Relaxed structures from a DFT study of phenol adsorbed on α-cristobalite SiO2(101) with 4.9 single silanols per nm²

They can include metastable forms and reference structures, such as a clean host or a free molecule. Learned potentials proposed many of the starting structures, and made any amorphous part.

A slab (C6H22O65Si32), relaxed in r2SCAN+rVV10 with the first 40 atoms held:
125
Lattice="12.8567 0 0 -2.0524 12.6918 0 0 0 29" pbc="T T F"
H 7.08 2.814 5
H 3.353 5.987 5
H -0.375 9.16 5
H 8.755 12.333 5
H 1.73 0.184 5.474
H 10.859 3.357 5.474
H 7.132 6.53 5.474
H 3.405 9.703 5.474
O 5.86 1.102 6.332
O 2.133 4.275 6.332
O 11.262 7.448 6.332
O 7.535 10.621 6.332
Si 6.589 2.542 6.355
Si 2.862 5.715 6.355
Si -0.866 8.888 6.355
Si 8.264 12.061 6.355
Si 2.254 0.294 6.843
O 9.267 0.518 6.773
Si 11.383 3.467 6.843
O 5.539 3.691 6.773
Si 7.656 6.64 6.843
O 1.812 6.864 6.773
Si 3.929 9.813 6.843
O 10.941 10.037 6.773
O 0 2.816 6.898
O 9.129 5.989 6.898
O 5.402 9.162 6.898
O 1.675 12.335 6.898
Si 5.232 0.017 7.345
O 2.383 1.84 7.29
Si 1.505 3.19 7.345
O 11.512 5.013 7.29
Si 10.634 6.363 7.345
O 7.785 8.186 7.29
Si 6.907 9.536 7.345
O 4.058 11.358 7.29
O 7.806 2.577 7.414
O 4.078 5.75 7.414
O 0.351 8.923 7.414
O 9.48 12.096 7.414
Si 9.108 1.72 7.847
Si 1.651 8.064 7.846
O 10.408 2.677 7.863
Si 5.379 4.892 7.851
O 6.678 5.851 7.863
O 2.952 9.021 7.864
Si 10.778 11.236 7.851
O -0.776 12.191 7.863
O 5.25 0.633 8.838
O 1.502 3.828 8.83
O 10.662 7.025 8.812
O 6.918 10.186 8.823
O 8.926 1.142 9.342
O 5.207 4.311 9.35
O 1.478 7.458 9.333
O 10.567 10.643 9.338
O 9.188 5.379 10.218
Si 9.986 6.787 10.249
Si 4.587 0.445 10.295
O 0.109 2.196 10.332
Si 0.868 3.624 10.301
O 5.452 8.584 10.28
Si 6.258 9.992 10.278
O 1.67 11.772 10.319
O 3.63 1.707 10.607
O -0.148 4.835 10.639
O 8.967 7.996 10.578
O 5.27 11.218 10.617
Si 9.435 1.386 10.859
Si 5.7 4.553 10.874
Si 1.951 7.721 10.856
Si 11.074 10.852 10.863
O 10.887 0.735 11.101
O 7.165 3.936 11.139
O 3.414 7.092 11.142
O -0.321 10.206 11.068
O 9.57 2.958 11.196
O 5.826 6.134 11.192
O 2.094 9.297 11.155
O -1.644 12.419 11.214
O 5.745 0.433 11.427
Si 12.43 1.098 11.404
O 2.059 3.676 11.397
Si 8.717 4.317 11.353
O 11.139 6.797 11.377
Si 4.959 7.481 11.354
O 7.428 9.988 11.396
Si 1.208 10.632 11.376
Si 8.744 9.109 11.734
O 8.367 0.664 11.833
Si 3.378 2.818 11.759
Si -0.372 5.981 11.767
O 0.886 6.996 11.829
O 10.023 10.091 11.837
Si 5.059 12.338 11.776
O 4.646 3.823 11.858
O 8.96 4.982 12.823
O 12.574 1.656 12.916
O 5.155 8.079 12.87
O 1.429 11.194 12.879
O 8.375 8.374 13.144
H 0.606 1.854 13.233
O 3.045 2.107 13.184
H 9.857 4.903 13.176
O -0.669 5.299 13.204
H 6.069 8.228 13.152
O 4.858 11.654 13.233
H 8.748 7.498 13.295
H 3.495 1.281 13.393
H 1.977 10.621 13.445
H 3.731 8.825 13.778
H 5.637 11.567 13.786
H -0.102 5.51 13.961
O 2.893 9.117 14.188
H 3.728 6.582 14.287
C 2.757 6.768 14.729
C 2.227 8.057 14.724
H 2.451 4.731 15.303
C 2.033 5.731 15.303
C 0.972 8.303 15.28
H 0.571 9.309 15.255
C 0.786 5.968 15.876
C 0.262 7.261 15.855
H 0.236 5.161 16.345
H -0.71 7.458 16.292

A slab (C6H22O65Si32), relaxed in r2SCAN+rVV10 with the first 40 atoms held:
125
Lattice="12.8567 0 0 -2.0524 12.6918 0 0 0 29" pbc="T T F"
H 7.08 2.814 5
H 3.353 5.987 5
H -0.375 9.16 5
H 8.755 12.333 5
H 1.73 0.184 5.474
H 10.859 3.357 5.474
H 7.132 6.53 5.474
H 3.405 9.703 5.474
O 5.86 1.102 6.332
O 2.133 4.275 6.332
O 11.262 7.448 6.332
O 7.535 10.621 6.332
Si 6.589 2.542 6.355
Si 2.862 5.715 6.355
Si -0.866 8.888 6.355
Si 8.264 12.061 6.355
Si 2.254 0.294 6.843
O 9.267 0.518 6.773
Si 11.383 3.467 6.843
O 5.539 3.691 6.773
Si 7.656 6.64 6.843
O 1.812 6.864 6.773
Si 3.929 9.813 6.843
O 10.941 10.037 6.773
O 0 2.816 6.898
O 9.129 5.989 6.898
O 5.402 9.162 6.898
O 1.675 12.335 6.898
Si 5.232 0.017 7.345
O 2.383 1.84 7.29
Si 1.505 3.19 7.345
O 11.512 5.013 7.29
Si 10.634 6.363 7.345
O 7.785 8.186 7.29
Si 6.907 9.536 7.345
O 4.058 11.358 7.29
O 7.806 2.577 7.414
O 4.078 5.75 7.414
O 0.351 8.923 7.414
O 9.48 12.096 7.414
Si 9.109 1.721 7.848
Si 5.377 4.889 7.849
O 10.408 2.679 7.861
O 6.677 5.848 7.864
Si 1.652 8.067 7.854
O 2.955 9.02 7.864
Si 10.774 11.237 7.852
O -0.774 12.186 7.866
O 5.273 0.631 8.835
O 1.538 3.831 8.823
O 10.677 7.01 8.82
O 6.881 10.17 8.833
O 8.944 1.151 9.344
O 5.181 4.284 9.335
O 10.525 10.668 9.342
O 1.478 7.513 9.365
O 0.136 2.109 10.222
O 9.171 5.353 10.187
Si 9.985 6.75 10.247
Si 4.617 0.381 10.286
Si 0.88 3.547 10.263
O 5.462 8.543 10.328
Si 6.255 9.963 10.306
O 1.763 11.663 10.258
O 3.589 1.594 10.59
O -0.171 4.726 10.604
O 8.978 7.962 10.581
O 5.261 11.166 10.701
Si 9.426 1.393 10.871
Si 5.667 4.491 10.864
Si 1.918 7.697 10.913
Si 11.047 10.831 10.866
O -0.338 10.186 10.989
O 10.89 0.765 11.131
O 7.145 3.894 11.102
O 9.568 2.967 11.22
O 5.775 6.066 11.203
O 3.393 7.097 11.191
Si 8.684 4.309 11.333
O -1.669 12.385 11.284
O 5.75 0.407 11.432
Si 12.444 1.095 11.372
O 2.041 3.585 11.39
O 11.134 6.724 11.387
Si 4.953 7.436 11.39
O 2.011 9.25 11.356
O 7.457 9.961 11.386
Si 1.169 10.633 11.357
Si 3.36 2.709 11.741
Si -0.4 5.861 11.735
Si 8.747 9.066 11.744
O 8.352 0.676 11.818
O 4.626 3.716 11.83
O 0.868 6.86 11.817
Si 5.068 12.321 11.842
O 10.038 10.036 11.851
O -0.17 1.804 12.823
O 8.887 5.02 12.79
O 1.283 11.435 12.765
O 5.203 7.985 12.916
O 8.37 8.304 13.137
H 0.738 1.762 13.154
O 3.019 1.972 13.153
H 9.774 4.941 13.166
O -0.719 5.149 13.168
H 8.69 7.4 13.241
H 6.13 8.116 13.17
H 3.369 1.078 13.26
H -0.406 4.244 13.284
O 5.031 11.772 13.341
H 1.201 10.959 13.605
H 4.461 11.064 13.685
H 4.201 8.902 14.017
H 2.414 7.436 14.062
C 1.886 8.224 14.587
O 3.836 9.637 14.554
H 0.045 7.144 14.673
C 0.549 8.067 14.932
C 2.544 9.408 14.907
C -0.136 9.078 15.597
C 1.872 10.422 15.592
H 2.409 11.329 15.845
H -1.179 8.953 15.855
C 0.534 10.251 15.931
H 0.014 11.043 16.456

A slab (C6H22O65Si32), relaxed in r2SCAN+rVV10 with the first 40 atoms held:
125
Lattice="12.8567 0 0 -2.0524 12.6918 0 0 0 29" pbc="T T F"
H 7.08 2.814 5
H 3.353 5.987 5
H -0.375 9.16 5
H 8.755 12.333 5
H 1.73 0.184 5.474
H 10.859 3.357 5.474
H 7.132 6.53 5.474
H 3.405 9.703 5.474
O 5.86 1.102 6.332
O 2.133 4.275 6.332
O 11.262 7.448 6.332
O 7.535 10.621 6.332
Si 6.589 2.542 6.355
Si 2.862 5.715 6.355
Si -0.866 8.888 6.355
Si 8.264 12.061 6.355
Si 2.254 0.294 6.843
O 9.267 0.518 6.773
Si 11.383 3.467 6.843
O 5.539 3.691 6.773
Si 7.656 6.64 6.843
O 1.812 6.864 6.773
Si 3.929 9.813 6.843
O 10.941 10.037 6.773
O 0 2.816 6.898
O 9.129 5.989 6.898
O 5.402 9.162 6.898
O 1.675 12.335 6.898
Si 5.232 0.017 7.345
O 2.383 1.84 7.29
Si 1.505 3.19 7.345
O 11.512 5.013 7.29
Si 10.634 6.363 7.345
O 7.785 8.186 7.29
Si 6.907 9.536 7.345
O 4.058 11.358 7.29
O 7.806 2.577 7.414
O 4.078 5.75 7.414
O 0.351 8.923 7.414
O 9.48 12.096 7.414
Si 10.775 11.238 7.846
Si 9.107 1.718 7.851
O 10.407 2.678 7.863
Si 5.376 4.891 7.854
O 6.681 5.844 7.865
Si 1.652 8.068 7.853
O 2.955 9.02 7.864
O -0.774 12.188 7.865
O 5.28 0.634 8.833
O 1.526 3.831 8.828
O 10.64 6.998 8.828
O 6.931 10.174 8.825
O 8.941 1.125 9.342
O 5.162 4.318 9.349
O 10.537 10.657 9.331
O 1.468 7.523 9.366
O 0.119 2.12 10.229
O 5.522 8.481 10.247
Si 4.64 0.372 10.287
Si 0.888 3.541 10.276
O 9.211 5.338 10.276
Si 9.988 6.755 10.281
Si 6.282 9.913 10.275
O 1.791 11.653 10.257
O 3.612 1.579 10.606
O 5.251 11.104 10.625
O -0.15 4.722 10.66
O 8.988 7.96 10.651
Si 11.075 10.835 10.844
Si 9.427 1.337 10.873
Si 5.668 4.496 10.879
Si 1.96 7.709 10.9
O -0.317 10.172 10.974
O 10.901 0.724 11.124
O 7.14 3.867 11.057
O 3.433 7.101 11.122
O 9.547 2.907 11.231
O -1.624 12.393 11.24
O 5.791 6.056 11.281
O 5.789 0.383 11.421
Si 12.452 1.078 11.364
O 2.054 3.561 11.396
Si 8.672 4.257 11.364
O 11.187 6.766 11.373
Si 4.985 7.449 11.381
O 2.041 9.255 11.362
O 7.445 9.939 11.395
Si 1.186 10.628 11.354
Si -0.359 5.907 11.732
O 8.374 0.571 11.821
Si 3.376 2.694 11.754
O 4.635 3.705 11.843
O 0.926 6.873 11.83
Si 8.766 9.099 11.789
O 10.054 10.078 11.838
Si 5.076 12.231 11.785
O -0.165 1.751 12.832
O 5.179 8.135 12.847
O 1.277 11.434 12.762
O 8.8 4.872 12.862
H 0.752 1.727 13.142
O 3.032 1.953 13.164
O -0.704 5.282 13.216
H 6.074 8.114 13.213
O 8.44 8.458 13.238
O 4.941 11.539 13.239
H 3.371 1.053 13.258
H 9.669 4.831 13.27
H 4.826 10.583 13.263
H -0.324 4.426 13.44
H 1.013 10.982 13.578
H 9.155 7.973 13.684
H 11.306 6.674 14.195
O 10.807 7.473 14.439
H 0.597 7.28 14.652
C -1.189 8.467 14.806
C 0.184 8.252 14.897
H 10.058 9.868 15.007
C 11.126 9.716 15.101
C 1.013 9.287 15.311
H 2.08 9.114 15.39
C -0.893 10.742 15.511
C 0.481 10.535 15.628
H -1.318 11.709 15.749
H 1.128 11.333 15.973

A slab (C6H22O65Si32), relaxed in r2SCAN+rVV10 with the first 40 atoms held:
125
Lattice="12.8567 0 0 -2.0524 12.6918 0 0 0 29" pbc="T T F"
H 7.08 2.814 5
H 3.353 5.987 5
H -0.375 9.16 5
H 8.755 12.333 5
H 1.73 0.184 5.474
H 10.859 3.357 5.474
H 7.132 6.53 5.474
H 3.405 9.703 5.474
O 5.86 1.102 6.332
O 2.133 4.275 6.332
O 11.262 7.448 6.332
O 7.535 10.621 6.332
Si 6.589 2.542 6.355
Si 2.862 5.715 6.355
Si -0.866 8.888 6.355
Si 8.264 12.061 6.355
Si 2.254 0.294 6.843
O 9.267 0.518 6.773
Si 11.383 3.467 6.843
O 5.539 3.691 6.773
Si 7.656 6.64 6.843
O 1.812 6.864 6.773
Si 3.929 9.813 6.843
O 10.941 10.037 6.773
O 0 2.816 6.898
O 9.129 5.989 6.898
O 5.402 9.162 6.898
O 1.675 12.335 6.898
Si 5.232 0.017 7.345
O 2.383 1.84 7.29
Si 1.505 3.19 7.345
O 11.512 5.013 7.29
Si 10.634 6.363 7.345
O 7.785 8.186 7.29
Si 6.907 9.536 7.345
O 4.058 11.358 7.29
O 7.806 2.577 7.414
O 4.078 5.75 7.414
O 0.351 8.923 7.414
O 9.48 12.096 7.414
Si 9.106 1.718 7.847
Si 1.653 8.066 7.847
O 10.407 2.675 7.864
Si 5.375 4.89 7.851
O 6.678 5.845 7.863
O 2.953 9.023 7.863
Si 10.781 11.238 7.851
O -0.777 12.197 7.863
O 5.261 0.679 8.812
O 1.516 3.839 8.824
O 10.653 6.981 8.837
O 6.905 10.173 8.831
O 8.932 1.113 9.334
O 5.165 4.298 9.338
O 1.469 7.489 9.342
O 10.608 10.657 9.35
Si 4.587 0.437 10.25
O 1.738 11.72 10.216
O 0.056 2.232 10.281
Si 0.859 3.641 10.279
O 9.131 5.419 10.312
Si 9.992 6.786 10.294
O 5.515 8.537 10.332
Si 6.273 9.966 10.302
O 3.565 1.644 10.58
O -0.132 4.865 10.62
O 9.03 8.045 10.61
O 5.254 11.175 10.642
Si 9.407 1.373 10.858
Si 5.673 4.503 10.863
Si 1.982 7.729 10.859
Si -1.754 10.895 10.874
O 10.87 0.743 11.141
O 7.136 3.859 11.065
O 3.433 7.077 11.096
O -0.287 10.279 11.135
O 9.55 2.947 11.163
O 5.811 6.069 11.219
O 2.117 9.3 11.201
O -1.629 12.475 11.198
O 5.74 0.448 11.377
Si 12.415 1.131 11.356
O 2.031 3.639 11.395
Si 8.665 4.284 11.374
O 11.15 6.775 11.424
Si 4.976 7.441 11.404
O 7.464 10.018 11.396
Si 1.264 10.66 11.352
Si 3.344 2.759 11.735
O 8.343 0.644 11.829
O 4.624 3.739 11.837
Si -0.341 5.988 11.776
O 0.915 7.004 11.833
Si 8.781 9.157 11.76
Si 5.032 12.323 11.769
O 10.051 10.16 11.857
O 1.504 11.328 12.821
O -0.248 1.732 12.871
O 8.884 4.855 12.874
O 5.114 8.001 12.915
O 2.976 2.024 13.145
H 0.666 1.886 13.152
O -0.539 5.302 13.233
H 6 8.204 13.234
O 8.447 8.447 13.186
H 2.4 11.247 13.177
O 4.739 11.639 13.206
H 3.341 1.144 13.29
H 9.444 4.292 13.438
H 8.888 7.616 13.388
H 11.198 2.501 13.779
H 0.231 5.256 13.803
H 5.288 11.879 13.967
O 10.364 2.806 14.187
H 11.177 0.267 14.334
C 9.679 1.758 14.723
C 10.2 0.465 14.755
C 8.416 2.021 15.25
H 8.022 3.03 15.203
C 7.405 12.134 15.331
H 7.815 11.131 15.354
C 7.686 0.993 15.825
C 6.148 12.389 15.876
H 6.707 1.205 16.239
H 5.583 11.594 16.347

A slab (C6H22O65Si32), relaxed in r2SCAN+rVV10 with the first 40 atoms held:
125
Lattice="12.8567 0 0 -2.0524 12.6918 0 0 0 29" pbc="T T F"
H 7.08 2.814 5
H 3.353 5.987 5
H -0.375 9.16 5
H 8.755 12.333 5
H 1.73 0.184 5.474
H 10.859 3.357 5.474
H 7.132 6.53 5.474
H 3.405 9.703 5.474
O 5.86 1.102 6.332
O 2.133 4.275 6.332
O 11.262 7.448 6.332
O 7.535 10.621 6.332
Si 6.589 2.542 6.355
Si 2.862 5.715 6.355
Si -0.866 8.888 6.355
Si 8.264 12.061 6.355
Si 2.254 0.294 6.843
O 9.267 0.518 6.773
Si 11.383 3.467 6.843
O 5.539 3.691 6.773
Si 7.656 6.64 6.843
O 1.812 6.864 6.773
Si 3.929 9.813 6.843
O 10.941 10.037 6.773
O 0 2.816 6.898
O 9.129 5.989 6.898
O 5.402 9.162 6.898
O 1.675 12.335 6.898
Si 5.232 0.017 7.345
O 2.383 1.84 7.29
Si 1.505 3.19 7.345
O 11.512 5.013 7.29
Si 10.634 6.363 7.345
O 7.785 8.186 7.29
Si 6.907 9.536 7.345
O 4.058 11.358 7.29
O 7.806 2.577 7.414
O 4.078 5.75 7.414
O 0.351 8.923 7.414
O 9.48 12.096 7.414
Si 9.107 1.72 7.854
O 10.408 2.675 7.863
Si 5.377 4.891 7.852
O 6.679 5.847 7.863
Si 1.649 8.064 7.852
O 2.953 9.018 7.864
Si 10.781 11.238 7.853
O -0.775 12.196 7.863
O 5.246 0.667 8.817
O 1.522 3.837 8.822
O 10.667 7.009 8.818
O 6.902 10.163 8.837
O 5.185 4.307 9.346
O 1.44 7.487 9.346
O 8.931 1.157 9.36
O 10.602 10.666 9.354
O 0.049 2.186 10.234
O 9.159 5.372 10.213
Si 9.964 6.78 10.244
O 1.739 11.697 10.24
Si 4.566 0.428 10.253
Si 0.838 3.603 10.257
O 5.432 8.551 10.304
Si 6.243 9.953 10.296
O 8.959 8.003 10.546
O 3.54 1.635 10.576
O -0.179 4.812 10.584
O 5.26 11.187 10.643
Si 9.385 1.396 10.898
Si 5.641 4.536 10.884
Si 1.908 7.698 10.883
Si 11.06 10.882 10.895
O 3.368 7.06 11.123
O 10.849 0.787 11.194
O 7.115 3.937 11.15
O 5.75 6.104 11.238
O 2.041 9.264 11.247
O -0.322 10.292 11.167
O 9.502 2.967 11.253
O -1.694 12.453 11.258
O 5.726 0.473 11.375
Si 12.407 1.149 11.382
O 1.992 3.618 11.391
Si 8.658 4.338 11.364
O 11.108 6.783 11.388
Si 4.902 7.471 11.399
O 7.409 9.944 11.421
Si 1.232 10.653 11.383
Si 3.316 2.752 11.73
Si -0.422 5.928 11.738
Si 8.745 9.081 11.743
O 4.587 3.745 11.827
O 0.842 6.931 11.832
O 10.002 10.096 11.828
Si 4.997 12.323 11.774
O 8.326 0.629 11.85
O -0.179 1.833 12.841
O 8.892 5.048 12.817
O 1.493 11.333 12.842
O 5.049 8.077 12.895
H 0.748 1.833 13.126
O 2.957 2.017 13.142
O -0.773 5.192 13.149
O 8.474 8.292 13.134
H 5.899 8.466 13.137
H 9.8 5.012 13.153
H 8.671 7.347 13.159
H 2.409 11.307 13.154
O 4.608 11.687 13.208
H 3.356 1.155 13.308
H -0.393 4.32 13.304
H 7.663 11.963 13.647
H 5.221 11.113 13.702
H 9.944 12.615 14.339
C 8.16 11.447 14.46
O 6.265 10.047 14.674
C 9.444 11.803 14.852
C 7.523 10.407 15.12
H 5.883 9.389 15.266
C 10.08 11.129 15.888
C 8.135 9.732 16.165
H -1.771 11.404 16.18
C 9.42 10.098 16.545
H 7.624 8.913 16.659
H 9.906 9.566 17.352
